Relaxed surfaces of YHfN2 (R-3m)

Miller indices refer to the conventional cell with roughly a = 3.3 Å, c = 16.1 Å. A slab's termination, or an adsorbate's site, needn't be the most stable one. Unless it was free, the lattice is the bulk crystal's, which may come from another functional.

A (10-14) slab with Y2 beyond the crystal's formula (Hf10N20Y12), relaxed in r2SCAN:
42
Lattice="3.2969 0 0 0 13.3311 0 0 0 27.1732" pbc="T T F"
Y 1.648 1.499 7.618
Y 1.648 8.486 7.687
N 0 10.156 7.74
N 0 13.194 7.799
Hf 1.648 11.685 7.947
Y 0 3.456 9.966
N 1.648 11.808 10.012
Hf 0 0.113 10.081
N 1.648 1.625 10.066
N 1.648 5.211 10.112
Hf 0 6.683 10.146
N 1.648 8.267 10.142
Y 0 9.968 10.125
N 0 0.149 12.33
Hf 1.648 1.714 12.34
N 0 6.805 12.341
N 0 3.249 12.445
Hf 1.648 8.367 12.418
Y 1.648 11.698 12.394
Y 1.648 4.991 12.463
N 0 9.923 12.514
Y 0 0.044 14.71
N 1.648 1.786 14.729
N 1.648 8.443 14.659
Hf 0 3.321 14.833
N 1.648 4.886 14.843
Y 0 6.668 14.779
Hf 0 9.999 14.755
N 1.648 11.561 14.832
Y 1.648 8.398 17.049
N 0 10.099 17.032
Hf 1.648 11.683 17.027
N 0 3.41 17.107
Hf 1.648 4.922 17.092
N 0 13.155 17.062
Y 1.648 1.579 17.207
N 0 6.558 17.161
Hf 0 6.681 19.226
N 1.648 5.172 19.374
N 1.648 8.21 19.433
Y 0 9.88 19.486
Y 0 3.536 19.555
